Relaxed crystal structures

Sc4CO3 (Pm-3m), relaxed in r2SCAN:
{"group": "Pm-3m", "cell": {"a": 4.499}, "sites": [["Sc", "1a", 0, 0, 0], ["Sc", "3c", 0, 0.5, 0.5], ["C", "1b", 0.5, 0.5, 0.5], ["O", "3d", 0.5, 0, 0]]}

Sc5C2O3 (C2/m), relaxed in r2SCAN:
{"group": "I2/m", "cell": {"a": 7.165, "b": 4.526, "c": 7.207, "beta": 90.07}, "sites": [["Sc", "2b", 0, 0.5, 0], ["Sc", "4i", 0.7032, 0, 0.8952], ["Sc", "4i", 0.9028, 0, 0.3083], ["O", "2a", 0, 0, 0], ["C", "4i", 0.1998, 0, 0.4034], ["O", "4i", 0.3968, 0, 0.7947]]}

Sc3CO2 (Fddd), relaxed in r2SCAN:
{"group": "Fddd", "origin": 2, "cell": {"a": 6.4, "b": 9.049, "c": 19.188}, "sites": [["Sc", "16e", 0.8668, 0.125, 0.125], ["Sc", "32h", 0.6283, 0.3707, 0.0401], ["C", "16g", 0.125, 0.125, 0.7084], ["O", "16g", 0.125, 0.125, 0.0421], ["O", "16g", 0.125, 0.125, 0.8754]]}

Sc3CO2 (P-3m1), relaxed in r2SCAN:
{"group": "P-3m1", "cell": {"a": 3.218, "c": 7.829}, "sites": [["Sc", "1b", 0, 0, 0.5], ["Sc", "2d", "1/3", "2/3", 0.1575], ["C", "1a", 0, 0, 0], ["O", "2d", "1/3", "2/3", 0.6511]]}

Sc2CF (I41/amd), relaxed in r2SCAN:
{"group": "I4_1/amd", "origin": 1, "cell": {"a": 4.602, "c": 9.648}, "sites": [["Sc", "8e", 0, 0, 0.2304], ["C", "4a", 0, 0, 0], ["F", "4b", 0, 0, 0.5]]}

Sc8C3O5 (P4132), relaxed in r2SCAN:
{"group": "P4_132", "cell": {"a": 9.072}, "sites": [["Sc", "8c", 0.1279, 0.1279, 0.1279], ["Sc", "24e", 0.1294, 0.8762, 0.8702], ["C", "12d", 0.125, 0.1271, 0.3771], ["O", "12d", 0.125, 0.8723, 0.1223], ["O", "4a", 0.375, 0.375, 0.375], ["O", "4b", 0.875, 0.875, 0.875]]}

Sc3CO2 (C2/m), relaxed in r2SCAN:
{"group": "C2/m", "cell": {"a": 13.937, "b": 3.205, "c": 9.597, "beta": 103.31}, "sites": [["Sc", "2d", 0, 0.5, 0.5], ["Sc", "4i", 0.5004, 0, 0.1617], ["Sc", "4i", 0.162, 0, 0.054], ["Sc", "4i", 0.1682, 0, 0.3943], ["Sc", "4i", 0.1663, 0, 0.7162], ["C", "2a", 0, 0, 0], ["C", "4i", 0.6645, 0, 0.558], ["O", "4i", -0.001, 0, 0.3324], ["O", "4i", 0.6674, 0, 0.2156], ["O", "4i", 0.6693, 0, 0.8944]]}

Sc3CO2 (C2/m), relaxed in PBEsol:
{"group": "C2/m", "cell": {"a": 13.831, "b": 3.183, "c": 9.519, "beta": 103.31}, "sites": [["Sc", "2d", 0, 0.5, 0.5], ["Sc", "4i", 0.5004, 0, 0.1626], ["Sc", "4i", 0.1625, 0, 0.0543], ["Sc", "4i", 0.1679, 0, 0.3935], ["Sc", "4i", 0.1663, 0, 0.717], ["C", "2a", 0, 0, 0], ["C", "4i", 0.6647, 0, 0.5579], ["O", "4i", -0.001, 0, 0.3327], ["O", "4i", 0.6672, 0, 0.2159], ["O", "4i", 0.6688, 0, 0.8942]]}

Sc4CO3 (C2/m), relaxed in r2SCAN:
{"group": "C2/m", "cell": {"a": 10.558, "b": 3.187, "c": 5.514, "beta": 99.87}, "sites": [["Sc", "4i", 0.6219, 0, 0.8796], ["Sc", "4i", 0.8792, 0, 0.6335], ["C", "2a", 0, 0, 0], ["O", "4i", 0.2509, 0, 0.7413], ["O", "2d", 0, 0.5, 0.5]]}
